Relaxed structures: amorphous Al40.5Y26Si18.5Sc15 oxide

A learned potential made each cell by melting and quenching, and set its density. DFT then relaxed only the atoms.

A cell of the glass (Al13O51Sc5Si6Y8), relaxed in r2SCAN:
83
Lattice="10.1698 0 0 0 10.1698 0 0 0 10.1698" pbc="T T T"
O 0.918 9.492 0.024
O 8.633 1.063 0.181
O 6.593 6.246 0.489
O 4.501 8.229 0.495
O 0.835 2.923 0.574
Al 0.387 7.889 0.769
Y 2.409 1.314 0.926
O 4.201 4.944 0.866
Al 7.963 5.175 0.858
O 1.848 6.985 1.163
O 7.525 9.181 1.218
Y 2.082 4.719 1.386
O 5.683 1.668 1.531
O 7.066 3.856 1.608
Al 3.146 8.069 1.651
O 9.358 5.675 1.843
Sc 9.026 0.28 1.928
Y 6.099 7.868 2.025
Sc 5.16 3.768 2.245
O 9.711 8.205 2.319
O 2.369 9.494 2.32
O 3.225 2.907 2.383
O 0.649 1.021 2.706
Si 6.137 1.101 2.989
Si 9.24 6.79 3.037
O 3.995 7.478 3.073
O 7.778 1.168 3.275
O 5.567 9.818 3.406
O 7.627 6.778 3.461
Si 1.518 10.145 3.618
O 5.178 5.276 3.821
O 5.667 2.344 4.013
O 2.359 4.988 4.013
Al 3.667 6.196 4.249
O 10.124 6.394 4.291
O 2.774 0.555 4.5
O 0.523 9.365 4.636
Al 6.553 6.022 4.712
Y 3.49 2.664 4.777
Y 7.92 2.78 4.943
Al 0.944 5.235 5.089
Y 4.329 9.18 5.262
O 9.941 3.875 5.44
O 3.247 7.236 5.615
O 5.932 7.395 5.582
O 7.075 4.744 5.774
O 9.511 1.48 5.924
Sc 9.265 9.564 6.003
O 1.913 2.791 6.306
O 7.019 9.823 6.267
O 4.331 4.014 6.401
Si 0.318 2.664 6.471
O 8.582 7.631 6.603
O 4.443 1.065 6.698
O 1.463 5.611 6.73
O 6.872 2.457 6.889
Al 6.9 8.098 6.857
Al 5.974 4.01 7.015
Al 6.151 0.902 7.166
Al 3.097 7.307 7.402
O 4.166 8.718 7.558
O 1.724 0.477 7.79
Sc 2.807 4.308 7.772
Y 9.967 6.494 7.938
O 10.14 2.941 8.037
O 1.502 7.987 8.043
O 9.578 9.628 8.013
Al 3.28 1.2 8.102
O 3.849 6.049 8.454
Si 0.95 9.482 8.538
O 6.507 8.189 8.576
O 5.988 4.303 8.753
O 6.27 0.493 8.879
O 3.039 2.739 8.936
Al 4.924 9.186 9.142
O 1.078 4.979 9.32
Si 0.117 3.663 9.493
Sc 8.015 9.295 9.474
O 3.721 0.303 9.578
O 8.751 4.198 9.737
Al 5.165 5.614 9.678
O 9.348 7.501 9.738
Y 7.002 2.404 9.992

A cell of the glass (Al12O48Sc4Si6Y8), relaxed in r2SCAN:
78
Lattice="9.9829 0 0 0 9.9829 0 0 0 9.9829" pbc="T T T"
Al 1.961 5.778 0.312
Al 4.239 8.292 0.414
O 3.577 9.92 0.528
Y 5.16 1.405 0.643
Y 1.141 0.274 0.676
O 7.091 2.787 0.737
O 2.879 7.221 0.69
O 9.034 1.036 0.82
O 7.096 5.581 0.775
O 3.956 3.229 1.043
Sc 8.938 6.704 1.001
Si 7.489 4.157 1.517
O 9.936 8.485 1.539
O 9.065 4.421 1.751
O 2.102 5.1 1.982
O 5.061 8.001 2.04
O 6.135 0.43 2.501
Al 3.479 4.1 2.474
Y 8.309 1.217 2.836
O 0.922 1.335 2.759
O 6.717 3.924 2.945
O 4.612 5.272 3.095
Y 3.159 7.151 3.102
Y 0.616 3.688 3.193
O 9.035 6.854 3.169
Si 9.844 8.276 3.154
Si 5.401 9.128 3.19
O 1.371 8.35 3.723
O 3.877 9.361 3.728
O 2.799 3.129 3.777
O 8.878 9.35 3.913
Si 5.82 4.7 4.08
O 8.884 2.903 4.217
Y 2.187 0.512 4.441
O 6.219 8.483 4.449
O 0.772 5.387 4.648
O 6.708 5.771 4.895
O 5.125 3.705 5.143
Sc 8.802 5.995 5.064
O 3.506 6.49 5.215
O 7.452 0.873 5.34
Al 3.485 3.187 5.437
Al 7.665 9.082 5.394
Al 8.511 2.209 5.771
Al 2.036 5.719 5.826
O 3.712 1.515 5.856
O 8.681 7.709 6.077
O 1.438 9.621 6.35
Y 5.313 7.229 6.39
O 0.123 1.979 6.503
O 2.388 4.105 6.481
O 7.278 3.003 6.756
Y 5.67 1.412 6.88
O 9.294 5.165 7.014
O 1.483 6.945 6.996
O 6.55 9.04 6.951
Si 2.087 8.453 7.334
O 3.669 8.399 7.386
Al 0.43 0.531 7.619
Al 7.873 4.337 7.706
O 6.729 5.681 7.865
Sc 9.592 7.05 7.948
Sc 0.825 3.36 7.956
O 8.731 0.315 8.174
O 4.575 2.668 8.618
O 1.076 8.865 8.588
Al 7.266 9.124 8.596
O 1.203 1.611 8.834
O 8.847 3.282 8.796
O 6.562 0.745 9.109
O 2.323 4.318 9.269
O 8.208 7.742 9.278
O 5.625 7.91 9.342
Al 8.191 1.713 9.436
Al 6.117 6.207 9.416
Si 3.905 3.866 9.454
O 4.641 5.281 9.515
O 0.351 6.136 9.704

A cell of the glass (Al13O49Sc5Si5Y8), relaxed in r2SCAN:
80
Lattice="10.0334 0 0 0 10.0334 0 0 0 10.0334" pbc="T T T"
O 8.691 4.644 0.019
Sc 9.291 8.382 0.04
Al 5.632 1.578 0.074
O 0.896 6.696 0.261
Al 8.473 3.037 0.569
Y 1.653 1.843 0.836
O 3.037 8.02 1.022
O 5.294 9.99 0.978
O 7.619 7.85 1.092
O 2.717 4.028 1.187
O 0.317 9.639 1.417
O 5.873 2.317 1.781
Al 6.582 9.008 1.905
Al 3.953 9.175 1.872
O 6.727 5.319 2.027
Y 4.849 4.301 2.229
O 8.575 2.639 2.334
Y 1.857 5.866 2.325
O 2.55 0.108 2.598
O 7.615 0.014 2.797
Al 7.119 1.661 2.799
Si 1.019 9.361 2.834
O 1.132 2.649 2.89
O 9.556 4.893 2.949
O 5.209 8.408 2.872
O 3.852 6.054 3.063
Si 9.775 3.345 3.296
O 1.138 7.808 3.312
Sc 7.764 5.809 3.653
Al 4.69 7.216 4.093
O 0.4 0.093 4.15
O 4.989 3.688 4.242
O 6.984 1.774 4.531
O 1.48 5.402 4.535
Y 2.157 1.45 4.685
O 6.161 6.511 4.812
Al 0.623 6.913 4.828
O 8.911 7.144 4.776
O 9.557 2.842 4.864
Al 5.401 2.213 5.079
O 4.167 1.036 5.178
Y 8.54 0.479 5.344
O 3.742 8.02 5.252
O 7.72 4.598 5.429
Sc 5.553 4.742 5.991
Si 8.808 3.637 6.16
O 2.333 2.849 6.263
Sc 2.029 4.787 6.432
O 1.207 7.187 6.446
Al 2.708 8.073 6.578
O 5.424 2.891 6.693
Y 7.742 6.983 6.659
O 7.247 9.243 6.662
O 2.242 9.839 6.706
O 3.898 5.567 6.781
O 8.252 2.399 7.033
O 9.827 4.609 6.96
O 9.85 0.61 7.37
Y 3.852 1.62 7.451
O 6.336 5.65 7.667
Si 1.229 0.113 7.951
Al 4.716 6.49 8.133
O 3.298 7.645 8.233
Si 6.623 9.37 8.199
O 5.567 0.53 8.456
Al 8.628 1.453 8.546
O 6.014 7.902 8.533
O 2.009 4.64 8.597
O 8.751 6.939 8.663
O 2.097 1.117 8.872
Sc 0.088 5.394 8.908
O 0.977 8.848 8.885
O 7.997 9.782 9.058
O 4.236 2.634 9.551
Al 3.406 4.245 9.585
Al 2.186 7.745 9.61
O 7.284 2.175 9.66
O 4.631 5.531 9.691
O 9.788 2.133 9.821
Y 6.973 6.055 9.951

A cell of the glass (Al12O48Sc4Si6Y8), relaxed in r2SCAN:
78
Lattice="9.9829 0 0 0 9.9829 0 0 0 9.9829" pbc="T T T"
Al 1.93 2.681 0.364
Y 5.348 7.43 0.524
O 2.982 1.081 0.611
O 7.207 5.504 0.602
O 8.291 2.563 0.941
Sc 0.405 6.037 0.974
O 9.528 9.87 0.978
O 5.544 3.492 1.064
Y 6.443 1.343 1.333
O 2.783 3.912 1.466
O 8.97 7.193 1.861
O 0.899 2.324 1.981
Si 9.382 2.944 2.048
Al 4.362 4.382 2.033
Al 3.453 0.192 2.134
O 4.129 8.518 2.126
Al 8.762 8.885 2.167
O 9.543 4.535 2.312
O 1.799 6.479 2.328
O 7.054 9.374 2.287
O 5.179 5.948 2.381
O 4.707 1.305 2.617
Y 7.553 5.754 2.763
Al 2.735 7.8 3.01
O 2.077 9.535 3.073
O 8.945 2.201 3.5
Y 1.759 4.309 3.481
O 6.967 3.902 3.841
O 4.058 4.298 3.823
O 9.351 9.267 3.804
Sc 0.846 0.937 3.903
Al 4.897 5.935 4.389
O 6.439 6.982 4.433
O 3.313 6.9 4.487
Y 6.431 9.246 4.519
Y 4.518 2.188 4.636
Si 7.737 2.694 4.553
O 2.078 2.331 4.728
O 6.729 1.474 4.789
O 0.203 4.915 4.861
O 4.314 9.939 4.989
Si 9.71 8.865 5.402
O 0.732 7.611 5.485
O 0.489 0.293 5.784
O 8.461 3.107 5.945
Al 2.246 6.885 5.932
O 8.236 8.563 6.022
Si 9.471 4.418 6.169
O 5.213 5.617 6.18
O 3.977 2.89 6.572
Al 4.061 9.393 6.611
O 2.415 5.431 6.939
Y 7.001 6.853 6.884
O 5.806 9.157 6.941
Sc 2.17 2.182 6.973
O 2.947 8.063 7.02
O 8.635 5.437 7.08
O 0.517 3.668 7.232
Sc 4.226 4.562 7.538
O 3.303 0.605 7.694
Al 1.462 4.805 8.423
Al 6.795 9.532 8.401
Al 2.128 7.995 8.643
O 8.323 0.509 8.68
Y 8.792 3.002 8.713
O 2.618 3.422 8.744
O 6.667 3.607 8.655
O 0.718 9.009 8.731
O 6.867 7.87 8.928
O 0.624 1.632 9.226
O 1.512 6.44 9.204
Al 3.847 0.259 9.309
O 4.93 5.47 9.345
Si 9.828 0.182 9.405
O 5.62 0.36 9.535
O 3.579 8.505 9.509
O 0.368 4.239 9.79
Si 6.164 4.501 9.886

A cell of the glass (Al13O51Sc5Si6Y8), relaxed in r2SCAN:
83
Lattice="10.1698 0 0 0 10.1698 0 0 0 10.1698" pbc="T T T"
Y 8.988 2.183 0.046
Al 4.242 8.016 0.111
Sc 2.087 0.395 0.205
Al 6.118 5.275 0.246
O 2.462 7.636 0.457
O 5.515 1.631 0.728
Al 9.247 5.866 0.657
O 7.921 0.226 0.881
O 9.604 4.138 0.888
O 7.522 6.268 0.989
O 5.077 6.604 0.97
O 0.337 1.095 1.174
Si 6.364 2.947 1.206
O 2.421 4.431 1.286
O 5.401 8.908 1.436
Al 6.321 0.262 1.62
O 5.577 4.225 1.767
O 0.329 6.342 1.825
O 2.726 0.331 2.024
Al 6.536 7.471 2.011
Al 1.49 7.648 1.971
Al 9.121 9.781 2.005
O 7.611 2.522 2.107
O 0.528 9.035 2.376
Sc 0.553 4.325 2.557
Y 3.912 5.413 2.651
O 7.894 8.495 2.687
Al 1.152 0.796 2.982
O 2.789 7.545 3.192
O 5.993 0.585 3.35
O 1.396 2.576 3.372
O 5.678 6.843 3.549
Y 4.016 9.62 3.516
O 9.38 0.563 3.574
O 2.061 5.097 3.993
Y 7.662 1.945 4.226
O 9.394 4.337 4.253
O 4.114 3.613 4.375
O 2.156 0.292 4.568
Al 2.353 3.444 4.573
O 9.903 6.933 4.796
Y 8.707 8.823 4.78
Y 1.916 6.982 5.225
Si 5.62 7.166 5.155
Si 9.528 5.446 5.417
O 4.44 8.279 5.422
O 6.814 3.386 5.659
Al 5.19 3.997 5.673
O 7.041 7.657 5.697
O 7.798 0.422 5.933
O 5.067 5.827 5.981
Al 2.176 1.051 6.17
O 1.899 2.86 6.219
O 0.728 5.256 6.362
O 8.358 5.465 6.557
O 3.709 0.681 6.962
O 9.5 8.515 7.038
O 0.818 0.584 7.082
O 2.249 7.831 7.207
O 4.695 3.762 7.331
Al 0.886 3.865 7.447
Si 7.393 0.39 7.507
Sc 4.054 8.862 7.479
Sc 7.564 3.81 7.59
Y 7.83 7.258 7.862
O 6.468 9.28 7.904
Si 10.114 9.738 7.914
O 6.762 1.814 7.974
O 9.486 3.272 8.061
Al 4.781 5.442 8.062
O 8.784 0.382 8.444
Y 4.647 1.813 8.633
O 6.508 5.56 8.57
O 4.408 7.147 8.601
O 1.82 4.701 8.767
Sc 1.343 7.218 8.901
O 0.786 9.236 9.213
O 9.575 6.64 9.263
O 3.826 9.653 9.427
O 4.293 4.545 9.62
O 2.69 2.367 9.668
Si 2.758 4.005 9.938
O 6.995 3.598 9.991

A cell of the glass (Al13O51Sc5Si6Y8), relaxed in r2SCAN:
83
Lattice="10.1698 0 0 0 10.1698 0 0 0 10.1698" pbc="T T T"
O 8.354 3.449 0.036
O 7.031 0.819 0.188
Y 8.512 9.084 0.292
Y 1.751 6.415 0.444
Sc 5.321 6.866 0.454
O 0.695 3.947 0.626
Al 7 4.454 0.806
Y 1.537 1.476 0.883
Sc 5.244 1.456 0.868
O 3.296 2.786 0.943
O 3.831 5.4 0.952
O 3.653 0.059 1.058
O 0.076 7.68 1.237
O 5.837 3.386 1.58
O 7.02 6.033 1.555
Al 4.161 3.914 1.915
O 0.548 10.068 2.088
Al 0.542 4.017 2.449
O 5.15 7.556 2.44
O 2.391 8.067 2.404
Si 0.809 8.503 2.432
O 7.656 8.803 2.364
O 5.526 0.591 2.749
O 0.962 2.393 2.802
Al 6.878 7.274 2.834
O 1.318 5.557 2.874
O 9.12 4.331 3.141
Sc 3.944 9.53 3.079
Al 7.126 0.115 3.273
O 8.29 1.427 3.455
O 3.668 4.183 3.503
Y 3.485 6.409 3.635
O 0.205 8.272 3.922
Al 8.363 3.057 4.147
O 2.661 0.473 4.205
Y 0.278 0.83 4.227
Y 9.865 6.217 4.333
O 7.558 6.455 4.323
O 6.894 3.8 4.775
O 4.073 8.338 4.75
O 6.893 9.54 4.815
O 5.145 5.647 5.054
Si 6.697 5.362 5.245
O 9.627 2.797 5.343
Y 4.105 3.549 5.494
Al 2.92 0.544 5.934
O 2.68 6.602 5.938
O 9.162 10.039 6.143
Si 3.589 7.938 6.243
Si 7.641 9.506 6.208
O 1.985 3.986 6.253
O 1.387 1.328 6.433
O 4.339 1.465 6.42
O 0.089 6.085 6.525
Al 0.623 2.923 6.606
O 2.585 9.156 6.732
O 7.29 5.325 6.816
O 7.475 8.04 6.925
Al 1.745 5.561 7.015
O 4.757 7.675 7.286
O 6.656 0.052 7.362
O 4.745 4.207 7.42
Sc 8.805 6.727 7.788
Y 0.492 9.888 7.83
Al 5.416 1.294 7.873
Al 6.415 4.22 7.915
O 6.995 2.533 8.035
Al 5.995 8.622 8.059
O 0.014 3.281 8.246
O 2.265 5.379 8.69
O 9.621 8.258 8.693
O 4.736 9.871 8.811
O 4.681 2.24 9.163
Al 8.026 1.833 9.342
Sc 3.902 4.084 9.253
O 9.502 0.846 9.428
O 9.48 5.648 9.368
O 2.05 10.116 9.359
O 6.062 4.955 9.513
Si 9.784 4.106 9.576
O 6.664 7.996 9.577
Si 3.469 9.463 9.772
O 3.495 7.852 9.982
